Relaxed structures from a DFT study of these cases:
- pseudomorphic W on Ta(100)
- W (Im-3m)

They can include metastable forms and reference structures, such as a clean host or a free molecule. Learned potentials proposed many of the starting structures, and made any amorphous part.

Whole layers (Ta10W), relaxed in r2SCAN+rVV10 with the first 2 atoms held:
11
Lattice="3.2942 0 0 0 3.2942 0 0 0 36.8" pbc="T T F"
Ta 0 0 2
Ta 1.647 1.647 3.647
Ta 0 0 5.259
Ta 1.647 1.647 6.95
Ta 0 0 8.577
Ta 1.647 1.647 10.226
Ta 0 0 11.907
Ta 1.647 1.647 13.519
Ta 0 0 15.147
Ta 1.647 1.647 16.851
W 0 0 18.117

Whole layers (Ta10W), relaxed in PBEsol with the first 2 atoms held:
11
Lattice="3.2815 0 0 0 3.2815 0 0 0 36.6579" pbc="T T F"
Ta 0 0 1.992
Ta 1.641 1.641 3.633
Ta 0 0 5.237
Ta 1.641 1.641 6.923
Ta 0 0 8.538
Ta 1.641 1.641 10.181
Ta 0 0 11.853
Ta 1.641 1.641 13.449
Ta 0 0 15.082
Ta 1.641 1.641 16.776
W 0 0 18.052

Whole layers (Ta10W), relaxed in rev-vdW-DF2 with the first 2 atoms held:
11
Lattice="3.3005 0 0 0 3.3005 0 0 0 36.8703" pbc="T T F"
Ta 0 0 2.004
Ta 1.65 1.65 3.654
Ta 3.3 3.3 5.268
Ta 1.65 1.65 6.964
Ta 3.3 3.3 8.588
Ta 1.65 1.65 10.24
Ta 3.3 3.3 11.922
Ta 1.65 1.65 13.528
Ta 0 0 15.167
Ta 1.65 1.65 16.873
W 3.3 3.3 18.158

Whole layers (Ta10W), relaxed in RPBE with the first 2 atoms held:
11
Lattice="3.3392 0 0 0 3.3392 0 0 0 37.3027" pbc="T T F"
Ta 0 0 2.027
Ta 1.67 1.67 3.697
Ta 0 0 5.331
Ta 1.67 1.67 7.044
Ta 0 0 8.692
Ta 1.67 1.67 10.364
Ta 0 0 12.067
Ta 1.67 1.67 13.7
Ta 0 0 15.35
Ta 1.67 1.67 17.079
W 0 0 18.357

Whole layers (Ta10W2, net moment 0.5 μB), relaxed in r2SCAN+rVV10 with the first 2 atoms held:
12
Lattice="3.2942 0 0 0 3.2942 0 0 0 36.8" pbc="T T F"
Ta 0 0 2
Ta 1.647 1.647 3.647
Ta 0 0 5.256
Ta 1.647 1.647 6.948
Ta 0 0 8.59
Ta 1.647 1.647 10.229
Ta 0 0 11.891
Ta 1.647 1.647 13.554
Ta 0 0 15.161
Ta 1.647 1.647 16.792
W 0 0 18.452
W 1.647 1.647 19.724

Whole layers (Ta10W2), relaxed in PBEsol with the first 2 atoms held:
12
Lattice="3.2815 0 0 0 3.2815 0 0 0 36.6579" pbc="T T F"
Ta 0 0 1.992
Ta 1.641 1.641 3.633
Ta 0 0 5.235
Ta 1.641 1.641 6.919
Ta 0 0 8.55
Ta 1.641 1.641 10.181
Ta 0 0 11.836
Ta 1.641 1.641 13.49
Ta 0 0 15.084
Ta 1.641 1.641 16.718
W 0 0 18.369
W 1.641 1.641 19.646

Whole layers (Ta10W2), relaxed in rev-vdW-DF2 with the first 2 atoms held:
12
Lattice="3.3005 0 0 0 3.3005 0 0 0 36.8703" pbc="T T F"
Ta 0 0 2.004
Ta 1.65 1.65 3.654
Ta 0 0 5.267
Ta 1.65 1.65 6.96
Ta 0 0 8.6
Ta 1.65 1.65 10.241
Ta 0 0 11.906
Ta 1.65 1.65 13.569
Ta 0 0 15.174
Ta 1.65 1.65 16.813
W 0 0 18.477
W 1.65 1.65 19.761

Whole layers (Ta10W2), relaxed in RPBE with the first 2 atoms held:
12
Lattice="3.3392 0 0 0 3.3392 0 0 0 37.3027" pbc="T T F"
Ta 0 0 2.027
Ta 1.67 1.67 3.697
Ta 0 0 5.329
Ta 1.67 1.67 7.041
Ta 0 0 8.704
Ta 1.67 1.67 10.367
Ta 0 0 12.051
Ta 1.67 1.67 13.737
Ta 0 0 15.363
Ta 1.67 1.67 17.013
W 0 0 18.692
W 1.67 1.67 19.969

Whole layers (Ta10W3, net moment 0.7 μB), relaxed in r2SCAN+rVV10 with the first 2 atoms held:
13
Lattice="3.2942 0 0 0 3.2942 0 0 0 36.8" pbc="T T F"
Ta 0 0 2
Ta 1.647 1.647 3.647
Ta 0 0 5.259
Ta 1.647 1.647 6.949
Ta 0 0 8.583
Ta 1.647 1.647 10.236
Ta 0 0 11.897
Ta 1.647 1.647 13.535
Ta 0 0 15.179
Ta 1.647 1.647 16.82
W 0 0 18.345
W 1.647 1.647 19.951
W 0 0 21.225

Whole layers (Ta10W3), relaxed in PBEsol with the first 2 atoms held:
13
Lattice="3.2815 0 0 0 3.2815 0 0 0 36.6579" pbc="T T F"
Ta 0 0 1.992
Ta 1.641 1.641 3.633
Ta 0 0 5.235
Ta 1.641 1.641 6.919
Ta 0 0 8.54
Ta 1.641 1.641 10.184
Ta 0 0 11.837
Ta 1.641 1.641 13.464
Ta 0 0 15.101
Ta 1.641 1.641 16.73
W 0 0 18.257
W 1.641 1.641 19.857
W 0 0 21.129

Whole layers (Ta10W3), relaxed in rev-vdW-DF2 with the first 2 atoms held:
13
Lattice="3.3005 0 0 0 3.3005 0 0 0 36.8703" pbc="T T F"
Ta 0 0 2.004
Ta 1.65 1.65 3.654
Ta 0 0 5.268
Ta 1.65 1.65 6.96
Ta 0 0 8.591
Ta 1.65 1.65 10.246
Ta 0 0 11.908
Ta 1.65 1.65 13.544
Ta 0 0 15.189
Ta 1.65 1.65 16.83
W 0 0 18.362
W 1.651 1.651 19.975
W 0 0 21.255

Whole layers (Ta10W3), relaxed in RPBE with the first 2 atoms held:
13
Lattice="3.3392 0 0 0 3.3392 0 0 0 37.3027" pbc="T T F"
Ta 0 0 2.027
Ta 1.67 1.67 3.697
Ta 0 0 5.331
Ta 1.67 1.67 7.041
Ta 0 0 8.695
Ta 1.67 1.67 10.371
Ta 0 0 12.053
Ta 1.67 1.67 13.713
Ta 0 0 15.379
Ta 1.67 1.67 17.039
W 0 0 18.576
W 1.67 1.67 20.2
W 0 0 21.47

Whole layers (Ta10W), relaxed in r2SCAN+rVV10 with the first 2 atoms held:
11
Lattice="3.2942 0 0 0 3.2942 0 0 0 36.8" pbc="T T F"
Ta 0 0 2
Ta 1.647 1.647 3.647
Ta 0 0 5.26
Ta 1.647 1.647 6.952
Ta 0 0 8.579
Ta 1.647 1.647 10.234
Ta 0 0 11.904
Ta 1.647 1.647 13.512
Ta 0 0 15.195
W 1.647 1.647 16.81
Ta 0 0 18.176

Whole layers (Ta10W), relaxed in PBEsol with the first 2 atoms held:
11
Lattice="3.2815 0 0 0 3.2815 0 0 0 36.6579" pbc="T T F"
Ta 0 0 1.992
Ta 1.641 1.641 3.633
Ta 0 0 5.237
Ta 1.641 1.641 6.923
Ta 0 0 8.536
Ta 1.641 1.641 10.183
Ta 0 0 11.847
Ta 1.641 1.641 13.439
Ta 0 0 15.114
W 1.641 1.641 16.724
Ta 0 0 18.09

Whole layers (Ta10W), relaxed in rev-vdW-DF2 with the first 2 atoms held:
11
Lattice="3.3005 0 0 0 3.3005 0 0 0 36.8703" pbc="T T F"
Ta 0 0 2.004
Ta 1.65 1.65 3.654
Ta 0 0 5.27
Ta 1.65 1.65 6.966
Ta 0 0 8.588
Ta 1.65 1.65 10.245
Ta 0 0 11.919
Ta 1.65 1.65 13.521
Ta 0 0 15.204
W 1.65 1.65 16.826
Ta 0 0 18.2

Whole layers (Ta10W), relaxed in RPBE with the first 2 atoms held:
11
Lattice="3.3392 0 0 0 3.3392 0 0 0 37.3027" pbc="T T F"
Ta 0 0 2.027
Ta 1.67 1.67 3.697
Ta 0 0 5.333
Ta 1.67 1.67 7.045
Ta 0 0 8.692
Ta 1.67 1.67 10.37
Ta 0 0 12.062
Ta 1.67 1.67 13.691
Ta 0 0 15.391
W 1.67 1.67 17.027
Ta 0 0 18.402
